Relaxed structures from a DFT study of these cases:
- interstitial B in NiAl (Pm-3m)
- a neutral Al vacancy in NiAl (Pm-3m); reconstructed, with one Ni atom moved from its own site to a site of Al
- B trapped at a vacancy of Al in NiAl (Pm-3m)
- a neutral Ni vacancy in NiAl (Pm-3m)
- B trapped at a vacancy of Ni in NiAl (Pm-3m)
- B migration by the interstitial mechanism in NiAl (Pm-3m)

They can include metastable forms, forms that only their symmetry keeps from distorting, and reference structures, such as a clean host or a free molecule. Many lattices were held, and may come from another functional. Learned potentials proposed many of the starting structures, and made any amorphous part.

A supercell (54 Al, 1 B and 54 Ni atoms), relaxed in r2SCAN:
109
Lattice="8.5857 0 8.5857 0 8.5857 8.5857 -8.5857 0 8.5857" pbc="T T T"
Ni -0.007 2.868 2.874
Al -1.435 1.432 4.287
Al 1.39 1.471 4.356
Ni -0.019 2.88 5.74
Ni 2.864 0 5.75
Al -4.25 1.471 7.089
Al -1.427 1.431 7.158
Al 1.424 1.438 7.161
Al 4.301 1.439 7.163
Al -1.431 4.292 7.163
Al 1.429 4.288 7.158
Ni -5.73 0.002 8.227
Ni 2.861 0.001 8.542
Ni 0.016 0 8.583
Ni 5.708 0.001 8.586
Ni 2.86 2.846 8.585
Ni -2.856 2.864 8.575
Ni -0.005 2.865 8.595
Ni 5.728 2.867 8.597
Ni -2.857 5.72 8.597
Ni -0.005 5.716 8.575
B -5.728 0.004 10.014
Al -1.424 1.417 10.016
Al 1.44 1.422 10.017
Al 4.283 1.423 10.017
Al 7.149 1.419 10.017
Al -7.23 1.508 10.018
Al -4.219 1.502 10.018
Al -4.305 4.298 10.016
Al -1.431 4.292 10.016
Al 1.443 4.285 10.017
Al 4.28 4.287 10.016
Al 1.359 7.08 10.017
Al -1.436 7.168 10.016
Ni 0.014 0.001 11.449
Ni 5.708 -0.001 11.447
Ni 2.862 2.849 11.449
Ni -0.005 2.866 11.437
Ni 5.729 2.867 11.436
Ni -2.858 5.719 11.435
Ni -2.866 0 11.471
Ni 2.861 0.001 11.492
Ni -5.723 2.856 11.472
Ni -2.856 2.866 11.458
Ni -0.005 5.718 11.459
Ni 2.863 5.726 11.472
Ni 5.729 5.721 11.457
Ni 0.007 8.585 11.47
Ni 2.867 8.584 11.802
Al -1.427 1.433 12.875
Al 1.424 1.44 12.87
Al 4.301 1.438 12.869
Al -4.249 1.474 12.944
Al -7.157 4.296 12.874
Al -4.291 4.296 12.874
Al -1.431 4.294 12.87
Al 1.429 4.289 12.875
Al 4.296 4.29 12.875
Al 7.154 4.294 12.87
Al -4.286 7.147 12.869
Al 1.391 7.113 12.942
Al 4.337 7.112 12.944
Al -1.435 7.152 12.873
Ni -2.841 0 14.326
Ni -0.019 0.001 14.296
Ni 2.86 0.001 14.28
Ni -5.724 2.881 14.323
Ni -2.842 2.882 14.329
Ni -0.02 2.883 14.291
Ni 2.864 2.883 14.295
Ni 5.743 2.88 14.291
Ni -5.724 5.703 14.295
Ni -2.845 5.705 14.292
Ni -0.018 5.705 14.327
Ni 2.864 5.704 14.323
Ni 5.744 5.705 14.33
Ni 8.566 5.704 14.291
Ni -2.842 8.584 14.294
Ni -0.019 8.584 14.32
Al -1.434 1.433 15.746
Al 1.388 1.476 15.675
Al -4.292 4.289 15.745
Al -1.432 4.295 15.749
Al 1.431 4.297 15.745
Al 4.295 4.296 15.746
Al -7.198 7.111 15.675
Al -4.253 7.114 15.676
Al 1.425 7.148 15.748
Al 4.301 7.148 15.749
Al -1.427 7.153 15.744
Al 7.153 7.154 15.747
Ni 2.863 2.853 17.148
Ni -5.725 5.728 17.148
Ni -2.867 8.584 17.147
Ni 0.01 0.002 17.15
Ni -0.006 2.871 17.161
Ni -2.859 5.722 17.161
Ni -0.003 5.72 17.181
Ni 2.862 5.739 17.171
Al -1.431 4.295 18.602
Al 1.444 4.299 18.603
Al -4.223 7.084 18.603
Al -1.424 7.168 18.602
Al 1.44 7.165 18.602
Al 4.283 7.164 18.602
Ni -0.004 5.721 20.022
Ni 2.862 5.738 20.034
Al 1.424 7.147 21.456
Al -1.427 7.154 21.461

A supercell (54 Al, 1 B and 54 Ni atoms), relaxed in r2SCAN:
109
Lattice="8.5857 0 8.5857 0 8.5857 8.5857 -8.5857 0 8.5857" pbc="T T T"
Ni 0.256 0.121 2.862
Al -1.391 1.431 4.283
Al 1.333 1.433 4.668
Ni -2.843 0.014 5.714
Ni -2.842 2.848 5.713
Ni -0.046 2.921 5.818
Ni 2.883 2.909 5.806
Al -4.301 1.431 7.13
Al -1.449 1.431 7.187
Al 4.283 1.431 7.179
Al -1.464 4.294 7.189
Al 1.421 4.302 7.189
Al 1.433 1.431 7.263
Ni -2.905 0.021 8.615
Ni 5.743 0.016 8.597
Ni -2.905 2.841 8.616
Ni 5.742 2.846 8.596
Ni -0.033 2.868 8.62
Ni 2.878 2.882 8.628
Ni -0.035 5.723 8.579
Ni -2.838 5.757 8.598
Al -7.249 1.434 9.642
Al -4.404 1.432 10.047
Al -1.464 1.43 10.041
Al 1.43 1.431 10.038
Al 4.29 1.431 10.029
Al 7.195 1.431 10.027
Al -1.445 4.296 10.033
Al 1.418 4.296 10.017
Al 4.31 4.282 10.022
Al -4.26 4.354 9.981
Al 1.414 7.111 9.957
Al -1.392 7.202 10.043
Ni -2.924 0.004 11.447
Ni -0.009 0.002 11.448
Ni 5.723 0.025 11.448
B -6.304 1.43 11.449
Ni -8.335 2.745 11.448
Ni 5.724 2.837 11.448
Ni -2.924 2.857 11.448
Ni -0.009 2.859 11.448
Ni 2.857 2.901 11.448
Ni -5.694 3.18 11.447
Ni -0.003 5.733 11.448
Ni 2.863 5.701 11.447
Ni 5.761 5.68 11.447
Ni -2.825 5.769 11.448
Ni 2.895 8.266 11.445
Al -4.406 1.431 12.848
Al -1.464 1.431 12.855
Al 1.431 1.431 12.858
Al 4.29 1.431 12.867
Al 7.193 4.249 12.853
Al -7.172 4.338 12.938
Al -1.445 4.296 12.862
Al 1.418 4.296 12.878
Al 4.31 4.284 12.873
Al -4.262 4.354 12.914
Al 1.415 7.11 12.937
Al 4.325 7.094 12.914
Al -4.276 7.164 12.873
Al -1.392 7.2 12.854
Ni -2.907 0.022 14.278
Ni -2.907 2.84 14.278
Ni -0.031 2.867 14.275
Ni 2.881 2.883 14.268
Ni -5.717 5.729 14.333
Ni -0.034 5.721 14.317
Ni 2.87 5.719 14.332
Ni 5.748 5.695 14.298
Ni 8.551 5.727 14.318
Ni -2.839 5.754 14.298
Ni -0.044 8.528 14.403
Ni 2.883 8.541 14.39
Al 1.435 1.431 15.633
Al -1.45 1.431 15.706
Al -1.464 4.292 15.706
Al 1.423 4.301 15.707
Al 4.317 4.301 15.724
Al -7.163 7.148 15.709
Al -4.271 7.147 15.725
Al 7.122 7.157 15.707
Al -4.271 4.3 15.757
Al 1.423 7.146 15.774
Al 4.315 7.149 15.756
Al -1.464 7.154 15.774
Ni -0.045 2.917 17.076
Ni 2.887 2.909 17.089
Ni -5.716 5.718 17.15
Ni 2.871 5.729 17.148
Ni -5.7 8.54 17.092
Ni 8.541 8.532 17.078
Ni -2.837 5.691 17.183
Ni -0.034 5.725 17.163
Ni -0.032 8.58 17.205
Ni 2.879 8.566 17.214
Al 1.414 4.338 18.542
Al -1.392 4.247 18.627
Al -4.26 7.093 18.566
Al -1.445 7.152 18.618
Al 1.418 7.151 18.602
Al 4.31 7.165 18.608
Ni -0.003 5.715 20.033
Ni 2.863 5.746 20.033
Ni 2.856 8.547 20.033
Al -1.445 7.152 21.448
Al 1.419 7.152 21.464
Ni -0.03 8.581 22.861
Ni 2.88 8.565 22.854

A supercell (54 Al, 1 B and 54 Ni atoms), relaxed in r2SCAN:
109
Lattice="8.5857 0 8.5857 0 8.5857 8.5857 -8.5857 0 8.5857" pbc="T T T"
Ni -2.845 0.004 2.868
Al -1.414 1.436 4.275
Al 1.431 1.387 4.267
Ni -5.712 0 5.739
Ni -2.861 0.036 5.723
Ni -0.012 0.001 5.707
Ni 2.874 0.001 5.707
Ni -2.861 2.862 5.723
Ni 0.019 2.863 5.686
Al 1.431 1.444 7.133
Al -1.443 1.455 7.143
Al 4.305 1.455 7.142
Al -1.443 4.27 7.143
Al 1.432 4.28 7.133
Al -4.309 1.436 7.17
Ni -0.055 8.456 8.528
Ni -2.879 0.004 8.579
Ni 5.74 0.004 8.578
Ni -0.032 0.056 8.553
Ni 2.894 0.057 8.553
Ni -2.899 2.863 8.604
Ni -0.008 2.863 8.575
Ni 2.87 2.862 8.574
Ni -0.031 5.668 8.554
Al -7.156 0.916 10.016
Al -4.322 1.389 10.016
Al -1.451 1.446 10.015
Al 4.313 1.446 10.016
Al 7.184 1.389 10.015
Al 1.431 1.46 10.016
B -7.149 2.863 10.016
Al -4.322 4.335 10.016
Al -1.451 4.278 10.017
Al 1.432 4.264 10.017
Al 4.313 4.278 10.016
Al 1.431 6.981 10.016
Al -1.442 7.11 10.016
Ni -8.527 2.862 11.394
Ni -5.778 2.863 11.4
Ni -2.899 2.862 11.428
Ni 5.761 2.862 11.428
Ni -2.878 0.004 11.453
Ni -0.032 0.057 11.479
Ni 2.894 0.056 11.479
Ni -0.008 2.862 11.458
Ni 2.871 2.862 11.459
Ni -2.878 5.721 11.454
Ni -0.031 5.668 11.48
Ni 2.894 5.669 11.479
Ni -0.055 8.457 11.504
Ni 2.917 8.457 11.503
Al -4.309 1.435 12.861
Al 1.431 1.444 12.899
Al -1.443 1.455 12.889
Al 4.306 1.455 12.89
Al -7.155 4.338 12.853
Al -4.308 4.289 12.862
Al -1.443 4.269 12.89
Al 1.431 4.28 12.9
Al 4.306 4.27 12.89
Al 7.172 4.288 12.86
Al -1.459 7.122 12.903
Al 1.431 7.11 12.89
Al 4.321 7.123 12.904
Al -4.264 7.188 12.904
Ni -2.861 0.036 14.309
Ni -0.012 0.001 14.325
Ni -5.742 2.862 14.272
Ni -2.861 2.862 14.309
Ni 0.019 2.862 14.346
Ni 2.844 2.862 14.345
Ni -5.712 5.724 14.292
Ni -2.861 5.689 14.309
Ni -0.012 5.724 14.325
Ni 2.875 5.724 14.325
Ni 5.724 5.689 14.309
Al -4.28 4.269 15.728
Al -7.155 7.109 15.728
Al -4.265 7.122 15.714
Al 7.127 7.122 15.714
Al -1.459 7.189 15.714
Al 1.432 7.201 15.728
Al 4.322 7.188 15.714
Al -1.414 1.436 15.757
Al 1.431 1.386 15.764
Al -1.414 4.288 15.757
Al 1.432 4.339 15.764
Al 4.277 4.289 15.757
Ni -5.691 5.668 17.139
Ni -0.056 5.854 17.113
Ni 2.917 5.854 17.114
Ni -5.669 8.456 17.114
Ni -2.826 2.862 17.189
Ni 0.06 2.864 17.222
Ni 2.806 2.863 17.217
Ni -2.846 5.721 17.164
Ni 5.708 5.72 17.164
Al -1.402 4.336 18.602
Al 1.429 4.809 18.601
Al -4.282 7.111 18.602
Al -1.442 7.2 18.602
Al 4.305 7.2 18.601
Al 1.431 7.329 18.602
Ni -2.845 5.721 20.04
Ni -0.056 5.854 20.09
Ni 2.917 5.854 20.088
Al -1.459 7.188 21.49
Al 1.431 7.201 21.476
Ni -0.011 5.723 22.878

A supercell (53 Al, 1 B and 54 Ni atoms), relaxed in r2SCAN:
108
Lattice="8.5857 0 8.5857 0 8.5857 8.5857 -8.5857 0 8.5857" pbc="T T T"
Ni 0.105 0.11 2.982
Ni 2.742 0.114 2.985
Ni 0.11 2.746 2.987
Al -1.481 1.431 4.301
B 1.425 1.429 4.29
Ni 0.111 0.117 5.613
Ni 2.74 0.117 5.614
Ni 0.111 2.747 5.614
Ni 2.741 2.746 5.615
Al -1.415 1.432 7.143
Al 4.269 1.432 7.142
Al -1.414 4.272 7.143
Al 1.427 4.274 7.142
Al -4.296 1.432 7.163
Al 1.426 1.432 7.203
Ni -5.727 0.001 8.589
Ni -2.868 0.001 8.593
Ni -0.005 0 8.6
Ni 2.86 -0.001 8.6
Ni 5.719 0 8.593
Ni 8.58 0 8.59
Ni -2.866 2.863 8.594
Ni -0.006 2.865 8.6
Ni 2.859 2.864 8.599
Ni 5.719 2.864 8.593
Ni -2.866 5.724 8.594
Ni -0.004 5.724 8.593
Ni 2.858 5.725 8.592
Al -7.159 1.432 9.987
Al -4.317 1.432 10.045
Al -1.437 1.431 10.023
Al 1.426 1.432 10.026
Al 4.291 1.433 10.023
Al 7.169 1.433 10.043
Al -4.319 4.272 10.045
Al -1.437 4.295 10.023
Al 1.427 4.296 10.023
Al 4.29 4.295 10.021
Al -1.413 7.178 10.046
Al 1.427 7.174 10.043
Ni 0.005 0.01 11.465
Ni 2.849 0.009 11.463
Ni -2.862 2.867 11.453
Ni 0.004 2.855 11.463
Ni 2.849 2.854 11.464
Ni 5.715 2.867 11.452
Ni -2.867 5.724 11.455
Ni -0.008 5.721 11.452
Ni 2.862 5.72 11.453
Ni 5.719 5.725 11.454
Ni -5.844 2.744 11.576
Al -4.252 1.431 12.887
Al -1.435 1.432 12.886
Al 1.427 1.432 12.886
Al 4.288 1.431 12.886
Al -7.159 4.338 12.886
Al -4.317 4.274 12.887
Al -1.436 4.296 12.887
Al 1.426 4.294 12.886
Al 4.29 4.295 12.886
Al 7.169 4.275 12.887
Al 1.427 7.111 12.887
Al -4.296 7.155 12.887
Al -1.417 7.174 12.887
Al 4.27 7.174 12.887
Ni 0.005 0.01 14.307
Ni 2.848 0.01 14.308
Ni -2.861 2.867 14.321
Ni 0.004 2.854 14.308
Ni 2.848 2.854 14.308
Ni 5.714 2.867 14.321
Ni -5.724 5.73 14.321
Ni -2.867 5.725 14.319
Ni -0.008 5.72 14.322
Ni 2.862 5.719 14.321
Ni 5.719 5.724 14.319
Ni 8.577 5.73 14.321
Ni -2.871 8.582 14.321
Ni 5.726 8.582 14.321
Al -1.437 1.432 15.75
Al 1.426 1.432 15.747
Al -4.319 4.272 15.728
Al 1.427 4.295 15.749
Al -7.159 7.154 15.75
Al -1.414 7.177 15.729
Al 1.427 7.176 15.729
Al 4.267 7.177 15.728
Al -1.436 4.295 15.75
Al 4.29 4.295 15.752
Al -4.296 7.155 15.75
Al 7.15 7.154 15.751
Ni -0.005 2.865 17.174
Ni 2.858 2.863 17.174
Ni -2.867 5.725 17.179
Ni -0.004 5.724 17.18
Ni 2.857 5.724 17.18
Al -1.414 4.271 18.631
Al 1.427 4.273 18.632
Al -4.32 7.178 18.631
Al -1.437 7.154 18.608
Al 1.426 7.154 18.609
Al 4.291 7.154 18.608
Ni -0.008 5.729 20.037
Ni 2.862 5.73 20.038
Ni -2.862 8.582 20.038
Ni 5.715 8.583 20.037
Al -1.436 7.154 21.471
Al 1.427 7.156 21.472

A supercell (54 Al, 1 B and 53 Ni atoms), relaxed in r2SCAN:
108
Lattice="8.5857 0 8.5857 0 8.5857 8.5857 -8.5857 0 8.5857" pbc="T T T"
Ni -2.837 0 2.843
Ni 2.838 0.001 2.839
Ni 0.002 2.837 2.84
Al -1.433 1.435 4.297
Al 1.436 1.435 4.297
Ni -2.863 0.001 5.723
Ni 0.002 0.001 5.717
Ni 2.866 0.001 5.722
Ni -2.862 2.864 5.725
Ni 0.002 2.865 5.722
Al -4.289 1.435 7.151
Al -1.426 1.428 7.157
Al 1.429 1.429 7.157
Al 4.291 1.435 7.151
Al -1.433 4.29 7.151
Al 1.435 4.291 7.151
Ni -2.865 0.001 8.586
Ni 0.001 0.002 8.585
Ni 2.867 0.001 8.586
Ni 5.683 0 8.587
B 8.58 0 8.58
Ni -5.747 2.838 8.586
Ni 5.749 2.839 8.587
Ni -2.863 2.864 8.586
Ni 0.001 2.868 8.586
Ni 2.865 2.865 8.586
Ni -2.841 5.746 8.586
Ni -0.001 5.683 8.584
Ni 2.84 5.748 8.586
Al -7.18 1.404 9.988
Al -4.288 1.435 10.021
Al -1.426 1.429 10.015
Al 1.428 1.429 10.016
Al 4.29 1.435 10.021
Al 7.18 1.405 9.991
Al -4.293 4.293 10.009
Al -1.433 4.29 10.021
Al 1.434 4.291 10.021
Al 4.294 4.293 10.009
Al -1.407 7.179 9.991
Al 1.407 7.179 9.989
Ni -2.863 0.001 11.449
Ni 2.865 0.001 11.45
Ni -5.723 2.862 11.447
Ni -2.863 2.864 11.447
Ni 0.001 2.866 11.45
Ni 2.864 2.864 11.447
Ni 5.725 2.862 11.448
Ni -5.722 5.724 11.447
Ni -2.862 5.724 11.448
Ni 0 5.749 11.427
Ni 2.863 5.724 11.447
Ni 5.724 5.723 11.447
Ni 0.001 0.002 11.455
Ni 0.001 8.583 11.488
Al -4.292 1.425 12.879
Al -1.434 1.436 12.875
Al 1.435 1.435 12.876
Al 4.293 1.425 12.88
Al -7.16 4.293 12.879
Al -4.293 4.294 12.879
Al -1.424 4.294 12.879
Al 1.425 4.293 12.879
Al 4.293 4.293 12.879
Al 7.163 4.293 12.879
Al -4.293 7.163 12.88
Al -1.434 7.151 12.884
Al 1.436 7.151 12.883
Al 4.293 7.162 12.878
Ni -2.838 0 14.33
Ni -0.002 -0.001 14.273
Ni 2.837 0.001 14.333
Ni 0 2.839 14.331
Ni -5.721 2.864 14.311
Ni -2.861 2.863 14.31
Ni 2.862 2.862 14.311
Ni -5.723 5.725 14.31
Ni -2.862 5.723 14.311
Ni 0.002 5.722 14.309
Ni 2.864 5.723 14.31
Ni 5.723 5.723 14.309
Al -4.292 4.294 15.749
Al -1.433 4.297 15.737
Al 1.435 4.297 15.737
Al 4.293 4.293 15.749
Al -4.288 7.152 15.736
Al -1.426 7.159 15.742
Al 1.428 7.159 15.743
Al 4.29 7.153 15.737
Al -1.407 1.407 15.767
Al 1.405 1.407 15.768
Al -7.178 7.18 15.77
Al 7.176 7.178 15.766
Ni 0 2.906 17.173
Ni -2.862 5.723 17.172
Ni 0.002 5.719 17.172
Ni 2.864 5.723 17.172
Ni -5.676 8.585 17.173
Al -1.433 4.297 18.608
Al 1.435 4.297 18.607
Al -4.287 7.152 18.608
Al -1.426 7.159 18.601
Al 1.428 7.16 18.601
Al 4.29 7.153 18.607
Ni 0.001 5.722 20.035
Al -1.434 7.152 21.46
Al 1.435 7.153 21.461
Ni 0.001 5.749 22.916
